Relaxed surfaces of Y2RuRe3 (P63/mmc)

Miller indices refer to the conventional cell with roughly a = 5.2 Å, c = 9.3 Å. A slab's termination, or an adsorbate's site, needn't be the most stable one. Unless it was free, the lattice is the bulk crystal's, which may come from another functional.

A (0001) slab (24 Re, 8 Ru and 16 Y atoms), relaxed in r2SCAN:
48
Lattice="5.254 0 0 0 9.1002 0 0 0 33.7104" pbc="T T F"
Ru 0 9.085 8.09
Y 2.627 1.561 8.239
Y 0 6.01 8.292
Re 0 1.662 9.914
Re 1.321 3.799 9.974
Re 3.933 3.799 9.974
Re 2.627 6.025 9.984
Re 1.406 8.282 9.954
Re 3.848 8.282 9.954
Y 2.627 1.517 11.674
Y 0 6.051 11.695
Ru 0 9.083 12.178
Ru 2.627 4.55 12.307
Y 0 3.03 12.833
Y 2.627 7.572 12.835
Re 1.331 0.772 14.528
Re 3.923 0.772 14.528
Re 0 7.567 14.539
Re 2.627 3.002 14.553
Re 1.287 5.317 14.573
Re 3.967 5.317 14.573
Y 0 3.026 16.301
Y 2.627 7.588 16.284
Ru 0 9.095 16.847
Ru 2.627 4.556 16.864
Y 2.627 1.524 17.409
Y 0 6.062 17.426
Re 1.34 8.334 19.138
Re 3.914 8.334 19.138
Re 0 1.548 19.157
Re 1.296 3.778 19.182
Re 3.958 3.778 19.182
Re 2.627 6.083 19.172
Y 2.627 1.52 20.878
Y 0 6.078 20.876
Ru 0 0 21.404
Ru 2.627 4.567 21.532
Y 0 3.033 22.036
Y 2.627 7.599 22.015
Re 1.306 0.751 23.736
Re 3.948 0.751 23.736
Re 0 7.625 23.727
Re 2.627 2.888 23.796
Re 1.221 5.369 23.756
Re 4.033 5.369 23.756
Y 2.627 7.641 25.418
Y 0 2.989 25.471
Ru 2.627 4.565 25.62

A (0001) slab (12 Re, 4 Ru and 8 Y atoms), relaxed in r2SCAN with the first 12 atoms held:
24
Lattice="5.254 0 0 -2.627 4.5501 0 0 0 33.1371" pbc="T T F"
Ru 0 0 12.253
Y 0 3.033 12.826
Re 1.338 0.772 14.554
Re 3.916 0.772 14.554
Re 2.627 3.006 14.554
Y 0 3.033 16.282
Ru 0 0 16.855
Y 2.627 1.517 17.429
Re 0 1.545 19.157
Re -1.289 3.778 19.157
Re 1.289 3.778 19.157
Y 2.627 1.517 20.884
Ru 0 0 8.059
Y 2.627 1.517 8.251
Re 0 1.596 9.99
Re -1.245 3.752 9.99
Re 1.245 3.752 9.99
Y 2.627 1.517 11.69
Ru 0 0 21.428
Y 0 3.033 22.03
Re 1.32 0.762 23.763
Re 3.934 0.762 23.763
Re 2.627 3.026 23.763
Y 0 3.033 25.383

A (10-10) slab (18 Re, 6 Ru and 12 Y atoms), relaxed in r2SCAN:
36
Lattice="5.254 0 0 0 9.2052 0 0 0 27.4892" pbc="T T F"
Y 0 5.08 7.553
Y 0 8.728 7.553
Re 2.627 6.904 7.926
Re 1.244 2.301 8.56
Re 4.01 2.301 8.56
Ru 2.627 0.009 8.939
Ru 2.627 4.593 8.939
Re 1.238 6.904 9.953
Re 4.016 6.904 9.953
Y 0 0.562 10.708
Y 0 4.04 10.708
Re 2.627 2.301 10.781
Y 2.627 5.163 12.204
Re 0 6.904 12.181
Y 2.627 8.644 12.204
Re 1.332 2.301 12.985
Re 3.922 2.301 12.985
Ru 0 0 13.745
Ru 0 4.603 13.745
Re 1.332 6.904 14.505
Re 3.922 6.904 14.505
Y 2.627 0.561 15.285
Re 0 2.301 15.309
Y 2.627 4.042 15.285
Re 2.627 6.904 16.709
Y 0 5.165 16.782
Y 0 8.643 16.782
Re 1.238 2.301 17.536
Re 4.016 2.301 17.536
Ru 2.627 4.612 18.55
Ru 2.627 9.196 18.55
Re 1.244 6.904 18.929
Re 4.01 6.904 18.929
Re 2.627 2.301 19.564
Y 0 0.478 19.937
Y 0 4.125 19.937

A (10-12) slab (24 Re, 8 Ru and 16 Y atoms), relaxed in r2SCAN:
48
Lattice="5.254 0 0 0 12.9441 0 0 0 27.9708" pbc="T T F"
Y 0 4.126 7.715
Re 1.365 1.301 8.262
Re 3.889 1.301 8.262
Y 2.627 11.46 8.31
Re 0 7.129 8.858
Ru 2.627 3.377 9.217
Ru 0 9.854 9.213
Re 0 12.657 9.591
Y 2.627 8.382 9.765
Re 1.329 5.548 10.139
Re 3.924 5.548 10.139
Y 0 2.738 10.682
Y 2.627 0.809 10.961
Re 1.349 10.937 11.236
Re 3.905 10.937 11.236
Y 0 8.103 11.678
Re 2.627 3.928 11.901
Ru 0 0.128 12.394
Ru 2.627 6.607 12.371
Re 2.627 9.359 12.849
Y 0 5.157 13.032
Re 1.341 2.33 13.477
Re 3.913 2.33 13.477
Y 2.627 12.42 13.869
Y 0 10.566 14.102
Re 1.286 7.713 14.494
Re 3.968 7.713 14.494
Y 2.627 4.885 14.939
Re 0 0.684 15.122
Ru 0 3.436 15.6
Ru 2.627 9.914 15.577
Re 0 6.115 16.069
Y 2.627 1.939 16.292
Re 1.278 12.049 16.735
Re 3.976 12.049 16.735
Y 0 9.233 17.009
Y 2.627 7.305 17.289
Re 1.298 4.495 17.832
Re 3.956 4.495 17.832
Y 0 1.66 18.205
Re 2.627 10.329 18.379
Ru 2.627 0.189 18.758
Ru 0 6.666 18.754
Re 2.627 2.914 19.113
Re 1.262 8.742 19.709
Re 3.992 8.742 19.709
Y 0 11.526 19.661
Y 2.627 5.916 20.256

A (10-11) slab (36 Re, 12 Ru and 24 Y atoms), relaxed in r2SCAN:
72
Lattice="10.5991 0 0 -2.6044 10.1801 0 0 0 27.537" pbc="T T F"
Ru 4.333 1.103 7.91
Y 7.54 4.644 8.084
Y 6.357 9.756 8.08
Re 1.474 0.378 8.324
Re -0.108 5.392 8.256
Y 2.28 3.316 8.623
Y 0.991 8.363 8.63
Re 6.05 0.086 9.348
Re 5.334 2.818 9.355
Re 4.763 5.261 9.431
Re 4.141 7.845 9.419
Ru 7.891 2.024 9.723
Ru 6.659 7.133 9.73
Re -1.314 6.504 9.949
Re 0.028 1.408 9.953
Re -0.641 3.831 9.954
Re -1.889 8.974 9.951
Y 3.217 0.822 10.598
Y 1.875 5.899 10.58
Y 7.209 4.556 11.325
Re 2.776 8.818 11.341
Y 5.929 9.653 11.309
Re 4.044 3.769 11.369
Ru 1.373 3.078 11.704
Ru 0.084 8.14 11.707
Re 9.324 2.375 12.125
Re 8.048 7.496 12.136
Y 6.198 1.581 12.165
Y 4.901 6.679 12.19
Y 0.902 0.237 12.813
Y -0.417 5.311 12.806
Re 3.39 2.199 13.421
Re 2.7 4.786 13.414
Re 2.066 7.284 13.4
Re 1.434 9.871 13.409
Ru 5.39 4.085 13.776
Ru 4.088 9.186 13.761
Re 8.693 0.892 14.116
Re 8.044 3.401 14.128
Re 7.412 5.987 14.137
Re 6.778 8.485 14.123
Y 0.582 2.854 14.724
Y -0.704 7.96 14.731
Y 4.578 6.593 15.347
Re 2.758 0.716 15.412
Y 5.885 1.51 15.372
Re 1.43 5.775 15.401
Ru 0.111 0.013 15.833
Ru -1.205 5.132 15.83
Y 3.55 3.619 16.228
Re 6.702 4.454 16.196
Y 2.269 8.715 16.212
Re 5.434 9.502 16.168
Y 8.865 2.269 16.939
Y 7.604 7.373 16.957
Re 1.456 1.683 17.584
Re 0.768 4.298 17.586
Re 0.193 6.767 17.588
Re -0.48 9.44 17.583
Ru 4.191 1.067 17.814
Ru 2.819 6.139 17.807
Re 5.338 5.426 18.118
Re 4.715 8.011 18.106
Re 6.748 0.273 18.182
Re 6.033 3.005 18.189
Y 8.488 4.908 18.907
Y 7.198 9.955 18.914
Re 0.01 2.713 19.213
Re -1.013 7.879 19.281
Y 3.121 3.515 19.457
Y 1.938 8.628 19.453
Ru 7.75 1.988 19.627
